Relaxed structures from a DFT study of these cases:
- bis(ethylcyclopentadienyl)ruthenium adsorbed on a full inhibitor layer of diethyl sulfide (bound by Et2S → C4H9S* + ½ H2; 2.7 per nm²) on bare Cu(111)
- the reaction Ru(EtCp)2 → C14H17Ru* + H* (by C-H scission; Ru(EtCp)2 = bis(ethylcyclopentadienyl)ruthenium) at a full inhibitor layer of diethyl sulfide (bound by Et2S → C4H9S* + ½ H2; 2.7 per nm²) on bare Cu(111)
- bis(ethylcyclopentadienyl)ruthenium adsorbed on a full inhibitor layer of diethyl sulfide (bound by Et2S → C4H9S* + ½ H2; 2.7 per nm²), less one molecule per cell, on bare Cu(111)
- the reaction Ru(EtCp)2 → C14H17Ru* + H* (by C-H scission; Ru(EtCp)2 = bis(ethylcyclopentadienyl)ruthenium) at a full inhibitor layer of diethyl sulfide (bound by Et2S → C4H9S* + ½ H2; 2.7 per nm²), less one molecule per cell, on bare Cu(111)

They can include metastable forms and reference structures, such as a clean host or a free molecule. Learned potentials proposed many of the starting structures, and made any amorphous part.

A slab (C26Cu108H45RuS3), relaxed in r2SCAN+rVV10 with the first 54 atoms held:
183
Lattice="13.0813 0 0 -6.5407 11.3288 0 0 0 27.5" pbc="T T F"
Cu 2.907 0 6
Cu 7.267 0 6
Cu 11.628 0 6
Cu 0.727 1.259 6
Cu 5.087 1.259 6
Cu 9.448 1.259 6
Cu -1.454 2.518 6
Cu 2.907 2.518 6
Cu 7.267 2.518 6
Cu 0.727 3.776 6
Cu 5.087 3.776 6
Cu 9.448 3.776 6
Cu -1.454 5.035 6
Cu 2.907 5.035 6
Cu 7.267 5.035 6
Cu -3.634 6.294 6
Cu 0.727 6.294 6
Cu 5.087 6.294 6
Cu -1.454 7.553 6
Cu 2.907 7.553 6
Cu 7.267 7.553 6
Cu -3.634 8.811 6
Cu 0.727 8.811 6
Cu 5.087 8.811 6
Cu -5.814 10.07 6
Cu -1.453 10.07 6
Cu 2.907 10.07 6
Cu 1.454 0 8.055
Cu 5.814 0 8.055
Cu 10.174 0 8.055
Cu -0.727 1.259 8.055
Cu 3.634 1.259 8.055
Cu 7.994 1.259 8.055
Cu 1.454 2.518 8.055
Cu 5.814 2.518 8.055
Cu 10.174 2.518 8.055
Cu -0.727 3.776 8.055
Cu 3.634 3.776 8.055
Cu 7.994 3.776 8.055
Cu -2.907 5.035 8.055
Cu 1.454 5.035 8.055
Cu 5.814 5.035 8.055
Cu -0.727 6.294 8.055
Cu 3.634 6.294 8.055
Cu 7.994 6.294 8.055
Cu -2.907 7.553 8.055
Cu 1.454 7.553 8.055
Cu 5.814 7.553 8.055
Cu -5.087 8.811 8.055
Cu -0.727 8.811 8.055
Cu 3.634 8.811 8.055
Cu -2.907 10.07 8.055
Cu 1.454 10.07 8.055
Cu 5.814 10.07 8.055
Cu 2.172 1.243 10.082
Cu 6.534 1.247 10.078
Cu 10.892 1.245 10.085
Cu -0.011 2.504 10.084
Cu 4.346 2.503 10.08
Cu 8.718 2.513 10.096
Cu 2.169 3.767 10.101
Cu 6.54 3.782 10.111
Cu 10.866 3.757 10.114
Cu -0.013 5.016 10.083
Cu 4.345 5.027 10.086
Cu 8.704 4.996 10.141
Cu -2.187 6.287 10.102
Cu 2.172 6.281 10.083
Cu 6.547 6.269 10.108
Cu -0.028 7.536 10.106
Cu 8.723 7.546 10.105
Cu 4.368 7.564 10.105
Cu 2.181 8.819 10.099
Cu 6.515 8.803 10.105
Cu -4.358 10.037 10.116
Cu 4.351 10.043 10.146
Cu -0.019 10.064 10.097
Cu -2.178 11.302 10.114
Cu 2.183 11.299 10.114
Cu 6.536 11.31 10.082
Cu -2.178 8.812 10.161
Cu 2.887 0.009 12.116
Cu 7.271 0.03 12.11
Cu 11.646 0.023 12.102
Cu 0.73 1.247 12.131
Cu 9.464 1.246 12.105
Cu 5.071 1.294 12.114
Cu -1.433 2.485 12.127
Cu 2.888 2.499 12.126
Cu 7.242 2.491 12.089
Cu 0.71 3.746 12.119
Cu 5.055 3.759 12.101
Cu -1.445 4.986 12.111
Cu 2.891 5.012 12.141
Cu 0.72 6.254 12.112
Cu 5.047 6.276 12.09
Cu 9.436 6.254 12.09
Cu 2.881 7.519 12.077
Cu 7.254 7.543 12.094
Cu 0.72 8.784 12.073
Cu 7.259 10.079 12.122
Cu -1.444 7.468 12.202
Cu -3.691 8.808 12.213
Cu 2.871 10.086 12.241
Cu -1.394 10.159 12.244
Cu 9.47 3.72 12.274
Cu 7.189 5.038 12.254
Cu 5.115 8.776 12.275
S -2.318 8.416 14.079
C 8.974 3.561 14.22
C -1.27 9.849 14.249
H 8.299 2.706 14.338
C 4.986 9.097 14.253
S 7.957 5.029 14.429
S 3.232 9.495 14.42
H 5.524 10.026 14.471
H 4.24 4.989 14.641
H -0.278 9.498 14.553
H 2.177 6.736 14.747
H 7.93 0.418 14.844
H -0.217 2.247 14.758
H 5.703 3.142 14.753
C 3.212 4.744 14.865
C 2.116 5.669 14.915
H -2.825 11.199 14.908
H 5.351 0.512 15.047
H 6.452 7.722 15.014
H 10.619 2.509 15.092
H -2.222 4.242 15.06
H 4.798 7.096 15.052
H 10.43 0.332 15.158
H 3.284 2.531 15.207
C 2.705 3.441 15.175
C 10.109 3.465 15.222
C 5.408 7.99 15.203
C -1.795 10.937 15.166
H 1.62 0.721 15.253
C 0.943 4.926 15.259
H -2.618 6.408 15.278
C 1.3 3.546 15.422
H -0.054 5.332 15.362
C -2.409 7.42 15.63
C 3.23 10.902 15.589
C 0.354 2.419 15.685
C 6.143 3.295 15.746
C 8.369 0.103 15.798
C 6.825 4.644 15.839
H 6.101 5.462 15.842
H 6.839 2.477 15.927
C 1.03 1.116 16.084
H -1.402 7.448 16.055
H -4.457 7.882 16.115
H -1.765 10.653 16.227
H 1.175 10.678 16.24
H 0.288 0.357 16.344
H 9.764 3.527 16.265
H 5.315 8.281 16.26
H -0.374 2.728 16.441
H 8.394 0.968 16.464
H 5.339 3.232 16.484
H 3.67 10.536 16.521
C -3.475 7.904 16.592
H 7.426 4.732 16.748
H 1.004 7.84 16.658
H 1.693 1.26 16.942
Ru 2.387 4.789 16.875
H -3.284 8.922 16.93
H -3.509 7.251 17.469
C 0.83 8.155 17.69
H -0.039 8.816 17.711
H 3.544 7.192 18.04
H 1.696 8.743 18.003
H 4.933 4.907 18.331
C 3.13 6.235 18.322
H -0.303 6.43 18.325
C 3.867 5.02 18.466
C 1.746 5.965 18.586
C 0.619 6.952 18.603
C 2.949 3.987 18.825
C 1.646 4.569 18.902
H 3.197 2.952 19.007
H 0.732 4.05 19.153
H 0.471 7.302 19.632

A slab (C26Cu108H45RuS3), relaxed in r2SCAN+rVV10 with the first 54 atoms held:
183
Lattice="13.0813 0 0 -6.5407 11.3288 0 0 0 27.5" pbc="T T F"
Cu 2.907 0 6
Cu 7.267 0 6
Cu 11.628 0 6
Cu 0.727 1.259 6
Cu 5.087 1.259 6
Cu 9.448 1.259 6
Cu -1.454 2.518 6
Cu 2.907 2.518 6
Cu 7.267 2.518 6
Cu 0.727 3.776 6
Cu 5.087 3.776 6
Cu 9.448 3.776 6
Cu -1.454 5.035 6
Cu 2.907 5.035 6
Cu 7.267 5.035 6
Cu -3.634 6.294 6
Cu 0.727 6.294 6
Cu 5.087 6.294 6
Cu -1.454 7.553 6
Cu 2.907 7.553 6
Cu 7.267 7.553 6
Cu -3.634 8.811 6
Cu 0.727 8.811 6
Cu 5.087 8.811 6
Cu -5.814 10.07 6
Cu -1.453 10.07 6
Cu 2.907 10.07 6
Cu 1.454 0 8.055
Cu 5.814 0 8.055
Cu 10.174 0 8.055
Cu -0.727 1.259 8.055
Cu 3.634 1.259 8.055
Cu 7.994 1.259 8.055
Cu 1.454 2.518 8.055
Cu 5.814 2.518 8.055
Cu 10.174 2.518 8.055
Cu -0.727 3.776 8.055
Cu 3.634 3.776 8.055
Cu 7.994 3.776 8.055
Cu -2.907 5.035 8.055
Cu 1.454 5.035 8.055
Cu 5.814 5.035 8.055
Cu -0.727 6.294 8.055
Cu 3.634 6.294 8.055
Cu 7.994 6.294 8.055
Cu -2.907 7.553 8.055
Cu 1.454 7.553 8.055
Cu 5.814 7.553 8.055
Cu -5.087 8.811 8.055
Cu -0.727 8.811 8.055
Cu 3.634 8.811 8.055
Cu -2.907 10.07 8.055
Cu 1.454 10.07 8.055
Cu 5.814 10.07 8.055
Cu 2.177 1.25 10.067
Cu 6.54 1.249 10.066
Cu 10.899 1.229 10.091
Cu 0.005 2.513 10.074
Cu 4.345 2.511 10.076
Cu 8.723 2.52 10.087
Cu 2.199 3.797 10.105
Cu 6.538 3.787 10.105
Cu 10.87 3.761 10.104
Cu -0.003 5.01 10.085
Cu 4.334 5.036 10.137
Cu 8.715 5.009 10.134
Cu -2.201 6.293 10.131
Cu 2.186 6.257 10.118
Cu 6.501 6.269 10.129
Cu -0.028 7.529 10.1
Cu 8.712 7.534 10.114
Cu 2.179 8.808 10.096
Cu 6.51 8.804 10.088
Cu -4.356 10.029 10.096
Cu -0.023 10.059 10.092
Cu 4.334 10.05 10.122
Cu -2.181 11.306 10.087
Cu 2.173 11.301 10.092
Cu 6.534 11.311 10.072
Cu 4.379 7.552 10.164
Cu -2.18 8.799 10.167
Cu 7.249 0.032 12.097
Cu 11.665 -0.001 12.118
Cu 0.737 1.232 12.1
Cu 9.452 1.231 12.074
Cu 5.081 1.279 12.082
Cu -1.416 2.474 12.09
Cu 2.903 2.47 12.117
Cu 7.255 2.489 12.087
Cu 0.74 3.741 12.126
Cu 5.088 3.733 12.093
Cu -1.423 4.981 12.092
Cu -3.624 6.289 12.144
Cu 0.717 6.26 12.111
Cu 2.853 7.546 12.077
Cu 7.181 7.56 12.082
Cu 0.702 8.782 12.072
Cu -5.791 10.061 12.091
Cu -3.654 11.325 12.08
Cu 9.476 3.66 12.246
Cu 7.186 5.038 12.172
Cu -1.421 7.491 12.239
Cu -3.686 8.801 12.206
Cu -1.423 10.15 12.192
Cu 2.809 10.081 12.213
Cu 4.98 6.26 12.304
Cu 5.072 8.876 12.273
Cu 2.913 4.979 12.505
H 2.129 3.545 13.102
S 8.465 5.427 14.019
C 5.003 9.991 14.043
H 5.313 11.057 14.073
C 3.837 5.687 14.168
S -2.258 8.475 14.185
C -1.474 10.072 14.197
C 9.225 3.839 14.27
H 2.667 7.605 14.306
H 0.333 3.751 14.436
H 4.665 3.009 14.482
S 3.241 10.073 14.479
H 9.972 1.124 14.612
H 8.477 3.137 14.647
H -0.46 9.958 14.59
H -3.293 11.177 14.555
H 6.204 3.796 14.72
H -1.933 4.674 14.709
H 4.721 0.773 14.82
C 3.302 6.879 14.798
H 6.91 9.37 14.796
H 7.545 0.689 14.876
H 11.07 2.945 14.942
C -2.272 11.115 14.948
C 10.504 3.871 15.075
H 5.634 8.185 15.068
C 5.856 9.251 15.066
H 0.095 1.191 15.181
H 2.463 1.914 15.156
C 5.213 3.659 15.18
C 9.634 0.356 15.315
C 4.505 4.972 15.253
C 0.625 4.078 15.426
H 6.646 6.201 15.366
H -0.316 6.088 15.544
C 7.722 6.234 15.525
H 8.049 7.273 15.473
C 8.203 0.599 15.748
H -5.407 11.255 15.841
Ru 2.433 5.223 15.883
H -2.404 6.795 15.872
C -2.317 7.88 15.95
C 0.757 0.935 16.014
C 0.266 5.318 16.024
H -2.344 10.92 16.029
C 1.905 1.936 16.099
H 5.711 9.635 16.085
H 10.32 0.331 16.167
H 10.359 4.016 16.153
C 3.69 6.951 16.167
H -0.164 8.047 16.233
H 8.138 1.53 16.316
C 1.417 3.325 16.343
H 5.786 1.965 16.406
C 4.435 5.77 16.449
H -3.234 8.27 16.395
H 1.29 11.117 16.38
C 5.366 2.963 16.528
C -1.095 8.309 16.74
H 7.965 4.479 16.763
C 8.11 5.559 16.823
H 0.163 0.93 16.932
H 2.601 1.641 16.889
H 3.459 7.751 16.855
H -1.091 9.385 16.91
H 4.397 2.872 17.02
H 9.149 5.745 17.092
H 6.026 3.52 17.196
C 0.835 5.347 17.336
H 4.861 5.508 17.407
C 1.542 4.115 17.53
H 7.477 5.936 17.631
H -1.101 7.814 17.715
H 0.761 6.152 18.051
H 2.086 3.832 18.419

A slab (C26Cu108H45RuS3), relaxed in r2SCAN+rVV10 with the first 54 atoms held:
183
Lattice="13.0813 0 0 -6.5407 11.3288 0 0 0 27.5" pbc="T T F"
Cu 2.907 0 6
Cu 7.267 0 6
Cu 11.628 0 6
Cu 0.727 1.259 6
Cu 5.087 1.259 6
Cu 9.448 1.259 6
Cu -1.454 2.518 6
Cu 2.907 2.518 6
Cu 7.267 2.518 6
Cu 0.727 3.776 6
Cu 5.087 3.776 6
Cu 9.448 3.776 6
Cu -1.454 5.035 6
Cu 2.907 5.035 6
Cu 7.267 5.035 6
Cu -3.634 6.294 6
Cu 0.727 6.294 6
Cu 5.087 6.294 6
Cu -1.454 7.553 6
Cu 2.907 7.553 6
Cu 7.267 7.553 6
Cu -3.634 8.811 6
Cu 0.727 8.811 6
Cu 5.087 8.811 6
Cu -5.814 10.07 6
Cu -1.453 10.07 6
Cu 2.907 10.07 6
Cu 1.454 0 8.055
Cu 5.814 0 8.055
Cu 10.174 0 8.055
Cu -0.727 1.259 8.055
Cu 3.634 1.259 8.055
Cu 7.994 1.259 8.055
Cu 1.454 2.518 8.055
Cu 5.814 2.518 8.055
Cu 10.174 2.518 8.055
Cu -0.727 3.776 8.055
Cu 3.634 3.776 8.055
Cu 7.994 3.776 8.055
Cu -2.907 5.035 8.055
Cu 1.454 5.035 8.055
Cu 5.814 5.035 8.055
Cu -0.727 6.294 8.055
Cu 3.634 6.294 8.055
Cu 7.994 6.294 8.055
Cu -2.907 7.553 8.055
Cu 1.454 7.553 8.055
Cu 5.814 7.553 8.055
Cu -5.087 8.811 8.055
Cu -0.727 8.811 8.055
Cu 3.634 8.811 8.055
Cu -2.907 10.07 8.055
Cu 1.454 10.07 8.055
Cu 5.814 10.07 8.055
Cu 6.526 1.247 10.081
Cu 10.886 1.237 10.1
Cu 2.179 1.257 10.075
Cu -0.005 2.486 10.097
Cu 4.365 2.533 10.126
Cu 8.71 2.52 10.1
Cu 2.177 3.769 10.088
Cu 6.516 3.762 10.113
Cu 10.861 3.759 10.11
Cu -0.023 5.019 10.068
Cu 4.364 5.011 10.12
Cu -2.197 6.288 10.135
Cu 2.186 6.281 10.089
Cu 6.54 6.278 10.08
Cu -0.015 7.537 10.097
Cu 8.729 7.518 10.097
Cu 4.371 7.576 10.12
Cu -2.166 8.807 10.136
Cu 2.159 8.796 10.105
Cu 6.535 8.822 10.111
Cu -0.024 10.044 10.121
Cu 4.337 10.049 10.114
Cu -4.365 10.058 10.074
Cu -2.2 11.31 10.123
Cu 2.17 11.296 10.104
Cu 6.528 11.314 10.082
Cu 8.719 5.007 10.15
Cu 7.243 0.009 12.097
Cu 11.616 0 12.122
Cu 9.426 1.216 12.107
Cu 5.063 1.282 12.114
Cu 2.895 2.527 12.114
Cu 7.243 2.486 12.109
Cu 11.63 2.475 12.114
Cu 0.71 3.742 12.09
Cu -1.429 4.971 12.101
Cu 2.898 5.019 12.139
Cu 7.209 5.019 12.118
Cu 0.739 6.22 12.079
Cu 5.089 6.329 12.083
Cu 2.904 7.502 12.111
Cu 7.268 7.542 12.09
Cu -3.662 8.795 12.077
Cu 0.713 8.758 12.145
Cu 2.871 0.027 12.157
Cu 0.723 1.26 12.173
Cu 9.403 6.286 12.214
Cu -1.477 7.493 12.181
Cu 5.15 8.861 12.242
Cu 2.824 10.033 12.174
Cu -5.783 10.077 12.155
Cu -1.499 10.152 12.238
Cu 9.422 3.676 12.276
Cu 5.066 3.781 12.353
H 1.428 0.003 13.126
S -0.607 8.333 14.14
C 4.999 9.749 14.102
C 5.328 4.242 14.229
C -1.347 9.958 14.241
H 5.022 10.851 14.189
H 1.38 3.749 14.251
C 9.339 3.902 14.274
S -3.215 5.624 14.331
H 4.959 6.473 14.253
S 3.265 9.292 14.328
H 8.291 3.873 14.59
H -3.394 9.354 14.624
H -0.594 10.638 14.641
H 5.117 1.457 14.656
H 9.079 0.193 14.785
H 6.842 1.702 14.794
C 5.248 5.574 14.793
H -1.801 3.154 14.871
H 6.967 9.547 14.926
H 9.986 1.972 14.985
H 6.03 8.066 15.02
C -2.626 10.012 15.047
H -3.032 11.025 15.019
C 10.229 3.026 15.142
H 1.704 6.279 15.126
C 5.965 9.149 15.117
H 2.248 1.328 15.232
C 1.697 4.046 15.246
H 7.734 6.316 15.15
C 5.884 1.906 15.302
C 5.658 3.382 15.349
H -4.084 7.512 15.442
H 1.449 10.296 15.425
C 2.498 10.599 15.369
C 8.751 6.45 15.523
H -0.173 1.573 15.575
H -0.467 6.486 15.626
C 1.842 5.385 15.717
Ru 3.772 4.419 15.84
C -0.718 7.532 15.802
H -1.771 7.576 16.085
H -2.485 9.746 16.105
C 1.896 1.656 16.216
H 10.128 3.244 16.214
C 5.564 5.547 16.187
H 5.691 9.384 16.153
C 2.032 3.139 16.297
H 0.379 0.113 16.402
C 0.446 1.202 16.396
C 5.816 4.187 16.529
H 1.224 8.139 16.53
H 5.968 0.161 16.592
C 5.881 1.246 16.675
C 3.129 10.755 16.736
H 4.162 11.099 16.655
C 0.175 8.193 16.828
C 8.91 5.923 16.935
H 5.596 6.396 16.855
H 2.537 1.182 16.965
H 8.611 4.876 16.991
H -0.088 9.244 16.965
C 2.25 5.315 17.087
H 4.954 1.473 17.208
H 9.118 0.173 17.313
H 0.028 1.579 17.333
H 6.716 1.598 17.285
H -3.14 6.007 17.283
H 3.12 9.815 17.292
C 2.371 3.933 17.44
H 6.073 3.825 17.514
H 8.267 6.486 17.618
H 2.455 6.155 17.734
H 0.069 7.692 17.794
H 2.668 3.549 18.406

A slab (C12Cu108H27S3), relaxed in r2SCAN+rVV10 with the first 54 atoms held:
150
Lattice="13.0813 0 0 -6.5407 11.3288 0 0 0 25" pbc="T T F"
Cu 2.907 0 6
Cu 7.267 0 6
Cu 11.628 0 6
Cu 0.727 1.259 6
Cu 5.087 1.259 6
Cu 9.448 1.259 6
Cu -1.454 2.518 6
Cu 2.907 2.518 6
Cu 7.267 2.518 6
Cu 0.727 3.776 6
Cu 5.087 3.776 6
Cu 9.448 3.776 6
Cu -1.454 5.035 6
Cu 2.907 5.035 6
Cu 7.267 5.035 6
Cu -3.634 6.294 6
Cu 0.727 6.294 6
Cu 5.087 6.294 6
Cu -1.454 7.553 6
Cu 2.907 7.553 6
Cu 7.267 7.553 6
Cu -3.634 8.811 6
Cu 0.727 8.811 6
Cu 5.087 8.811 6
Cu -5.814 10.07 6
Cu -1.453 10.07 6
Cu 2.907 10.07 6
Cu 1.454 0 8.056
Cu 5.814 0 8.056
Cu 10.174 0 8.056
Cu -0.727 1.259 8.056
Cu 3.634 1.259 8.056
Cu 7.994 1.259 8.056
Cu 1.454 2.518 8.056
Cu 5.814 2.518 8.056
Cu 10.174 2.518 8.056
Cu -0.727 3.776 8.056
Cu 3.634 3.776 8.056
Cu 7.994 3.776 8.056
Cu -2.907 5.035 8.056
Cu 1.454 5.035 8.056
Cu 5.814 5.035 8.056
Cu -0.727 6.294 8.056
Cu 3.634 6.294 8.056
Cu 7.994 6.294 8.056
Cu -2.907 7.553 8.056
Cu 1.454 7.553 8.056
Cu 5.814 7.553 8.056
Cu -5.087 8.811 8.056
Cu -0.727 8.811 8.056
Cu 3.634 8.811 8.056
Cu -2.907 10.07 8.056
Cu 1.454 10.07 8.056
Cu 5.814 10.07 8.056
Cu 6.528 1.249 10.083
Cu 10.89 1.23 10.102
Cu 2.177 1.255 10.083
Cu -0.009 2.511 10.087
Cu 4.35 2.509 10.091
Cu 8.714 2.524 10.105
Cu 2.177 3.769 10.09
Cu 6.531 3.765 10.085
Cu 10.867 3.753 10.102
Cu -0.012 5.017 10.074
Cu 4.353 5.03 10.092
Cu 8.73 5.007 10.148
Cu -2.202 6.288 10.137
Cu 2.182 6.284 10.082
Cu 6.536 6.285 10.082
Cu -0.008 7.534 10.097
Cu 8.724 7.52 10.107
Cu 4.375 7.575 10.133
Cu -2.167 8.804 10.143
Cu 2.161 8.797 10.118
Cu 6.521 8.808 10.096
Cu -0.027 10.043 10.14
Cu -4.361 10.06 10.08
Cu 4.338 10.05 10.123
Cu -2.176 11.308 10.115
Cu 2.167 11.302 10.102
Cu 6.531 11.319 10.085
Cu 2.864 0.027 12.117
Cu 7.228 0.034 12.103
Cu 9.432 1.236 12.1
Cu 0.732 1.26 12.126
Cu 5.064 1.301 12.134
Cu 2.897 2.516 12.135
Cu 7.239 2.515 12.119
Cu 11.644 2.468 12.111
Cu 0.737 3.741 12.132
Cu 5.065 3.774 12.142
Cu -1.418 4.964 12.083
Cu 2.913 5.005 12.147
Cu 7.202 5.013 12.096
Cu 0.757 6.209 12.093
Cu 5.08 6.285 12.135
Cu 2.916 7.485 12.113
Cu 7.237 7.537 12.097
Cu -3.682 8.812 12.091
Cu -5.793 10.071 12.101
Cu 5.111 11.321 12.14
Cu 9.389 6.289 12.231
Cu -1.477 7.462 12.166
Cu 0.732 8.766 12.157
Cu 2.826 10.062 12.168
Cu 9.464 3.696 12.296
Cu 5.118 8.848 12.272
Cu -1.536 10.165 12.277
S -0.538 8.359 14.033
C 4.953 9.784 14.111
H 5.119 10.873 14.203
C 9.553 3.897 14.29
C -1.475 9.853 14.289
S 9.554 5.71 14.43
S 3.181 9.543 14.361
H -3.404 8.899 14.566
H 9.311 0.546 14.713
H 8.579 3.57 14.666
H -1.425 3.693 14.794
H 7.192 5.603 14.777
H -0.83 10.595 14.768
H 10.732 2.212 14.943
H 6.873 9.254 14.914
C 10.687 3.293 15.105
H 5.663 7.977 15.071
C 5.819 9.055 15.133
C -2.768 9.649 15.054
H -3.334 10.583 15.081
H 0.226 6.493 15.243
H 7.89 7.153 15.238
C 8.014 6.072 15.331
C 2.592 10.987 15.329
H 1.509 10.84 15.377
C -0.309 7.385 15.582
H -1.308 7.079 15.899
H -2.603 9.325 16.091
H 10.572 3.479 16.181
H 5.614 9.373 16.163
H 1.464 8.368 16.319
C 0.445 8.156 16.644
H 4.295 11.28 16.627
C 3.221 11.106 16.701
C 8.065 5.624 16.778
H 8.219 4.546 16.852
H -0.052 9.102 16.872
H 9.327 0.626 17.235
H 7.12 5.86 17.274
H 8.872 6.122 17.318
H 3.059 10.205 17.296
H 0.492 7.573 17.567

A slab (C26Cu108H45RuS3), relaxed in r2SCAN+rVV10 with the first 54 atoms held:
183
Lattice="13.0813 0 0 -6.5407 11.3288 0 0 0 27.5" pbc="T T F"
Cu 2.907 0 6
Cu 7.267 0 6
Cu 11.628 0 6
Cu 0.727 1.259 6
Cu 5.087 1.259 6
Cu 9.448 1.259 6
Cu -1.454 2.518 6
Cu 2.907 2.518 6
Cu 7.267 2.518 6
Cu 0.727 3.776 6
Cu 5.087 3.776 6
Cu 9.448 3.776 6
Cu -1.454 5.035 6
Cu 2.907 5.035 6
Cu 7.267 5.035 6
Cu -3.634 6.294 6
Cu 0.727 6.294 6
Cu 5.087 6.294 6
Cu -1.454 7.553 6
Cu 2.907 7.553 6
Cu 7.267 7.553 6
Cu -3.634 8.811 6
Cu 0.727 8.811 6
Cu 5.087 8.811 6
Cu -5.814 10.07 6
Cu -1.453 10.07 6
Cu 2.907 10.07 6
Cu 1.454 0 8.055
Cu 5.814 0 8.055
Cu 10.174 0 8.055
Cu -0.727 1.259 8.055
Cu 3.634 1.259 8.055
Cu 7.994 1.259 8.055
Cu 1.454 2.518 8.055
Cu 5.814 2.518 8.055
Cu 10.174 2.518 8.055
Cu -0.727 3.776 8.055
Cu 3.634 3.776 8.055
Cu 7.994 3.776 8.055
Cu -2.907 5.035 8.055
Cu 1.454 5.035 8.055
Cu 5.814 5.035 8.055
Cu -0.727 6.294 8.055
Cu 3.634 6.294 8.055
Cu 7.994 6.294 8.055
Cu -2.907 7.553 8.055
Cu 1.454 7.553 8.055
Cu 5.814 7.553 8.055
Cu -5.087 8.811 8.055
Cu -0.727 8.811 8.055
Cu 3.634 8.811 8.055
Cu -2.907 10.07 8.055
Cu 1.454 10.07 8.055
Cu 5.814 10.07 8.055
Cu 2.185 1.222 10.118
Cu 6.537 1.24 10.085
Cu 10.891 1.253 10.081
Cu -0.006 2.506 10.085
Cu 4.349 2.497 10.084
Cu 8.723 2.529 10.116
Cu 2.168 3.747 10.082
Cu 6.538 3.774 10.113
Cu 10.87 3.767 10.117
Cu -0.007 5.017 10.087
Cu 4.347 5.021 10.08
Cu 8.701 5.01 10.14
Cu -2.188 6.278 10.085
Cu 2.175 6.28 10.084
Cu 6.541 6.266 10.096
Cu 0.002 7.543 10.085
Cu -4.364 7.557 10.107
Cu 4.359 7.55 10.1
Cu -2.198 8.798 10.105
Cu 2.19 8.827 10.13
Cu 6.502 8.798 10.109
Cu -4.347 10.06 10.141
Cu 0.001 10.062 10.085
Cu -2.2 11.313 10.098
Cu 2.194 11.304 10.123
Cu 6.541 11.316 10.072
Cu 4.349 10.033 10.163
Cu 11.643 0.017 12.074
Cu 0.72 1.25 12.117
Cu 5.083 1.259 12.111
Cu 9.451 1.264 12.109
Cu -1.437 2.507 12.113
Cu 2.886 2.518 12.13
Cu 7.244 2.477 12.102
Cu 5.041 3.743 12.118
Cu 0.718 3.757 12.133
Cu -1.429 5.028 12.116
Cu 2.875 4.998 12.108
Cu 5.041 6.245 12.079
Cu -3.607 6.29 12.091
Cu 0.717 6.269 12.129
Cu -1.428 7.526 12.112
Cu 2.855 7.521 12.09
Cu 7.25 7.54 12.078
Cu 0.72 8.8 12.128
Cu -1.414 10.057 12.077
Cu 7.22 10.066 12.082
Cu 0.724 11.326 12.13
Cu 7.188 5.017 12.216
Cu -3.636 8.773 12.215
Cu 2.927 0.021 12.287
Cu 9.472 3.772 12.303
Cu 5.059 8.725 12.324
Cu 2.894 10.101 12.334
C -3.093 11.054 14.207
C 9.218 4.048 14.286
C 4.602 8.464 14.287
H 5.579 11.078 14.265
S 7.881 5.261 14.364
H 2.955 7.019 14.394
S -3.36 9.25 14.431
H -2.016 11.128 14.392
H 10.516 1.599 14.474
H 4.559 6.321 14.535
H 0.875 8.743 14.57
H 8.803 3.103 14.651
H 5.22 3.762 14.713
H -5.655 9.844 14.718
S 3.537 9.913 14.692
H 7.513 0.105 14.8
H -2.354 5.507 14.78
H 0.086 6.483 14.847
C 3.955 7.192 14.816
H 7.719 8.108 14.773
H 5.529 8.646 14.84
H 3.015 1.654 14.996
H -1.823 3.846 14.965
H 1.646 0.57 15.12
C 10.407 4.514 15.109
C 4.874 11.083 15.113
C 2.734 0.619 15.207
H 6.529 2.681 15.192
C -5.016 9.072 15.157
C 10.918 1.149 15.388
C 0.478 9.323 15.402
C 5.943 3.549 15.508
C 0.539 10.756 15.531
H 11.753 1.771 15.721
C 6.822 4.751 15.779
C 0.122 6.42 15.941
H 3.837 7.208 15.907
H 6.229 5.636 16.026
H 5.37 10.642 15.981
H 3.026 0.39 16.24
H 10.138 1.152 16.153
H 10.189 4.567 16.186
H -0.133 5.395 16.215
H 1.152 6.62 16.246
H -1.855 7.232 16.22
C -0.505 8.847 16.313
H 5.386 3.274 16.409
C -0.46 11.117 16.482
H 7.521 4.576 16.601
C -0.834 7.418 16.58
Ru 2.287 9.753 16.645
C -5.014 9.083 16.675
H 5.874 0.799 16.809
C -1.09 9.965 16.946
H 7.059 8.876 17.047
H -4.347 8.311 17.063
H -4.694 10.043 17.077
H 4.788 8.627 17.604
H -0.88 7.256 17.665
H -1.825 9.917 17.74
C 3.871 9.073 17.96
H 4.369 11.258 18.095
H 2.509 7.305 18.166
C 2.655 8.373 18.236
C 3.645 10.463 18.192
H 8.525 1.387 18.411
C 2.286 10.625 18.638
C 1.688 9.335 18.694
H 7.128 0.508 19.009
H 0.666 9.131 18.974
C 8.214 0.583 19.086
C 8.621 0.92 20.522
H 9.706 1.007 20.609
H 8.177 1.864 20.844
H 8.295 0.138 21.209
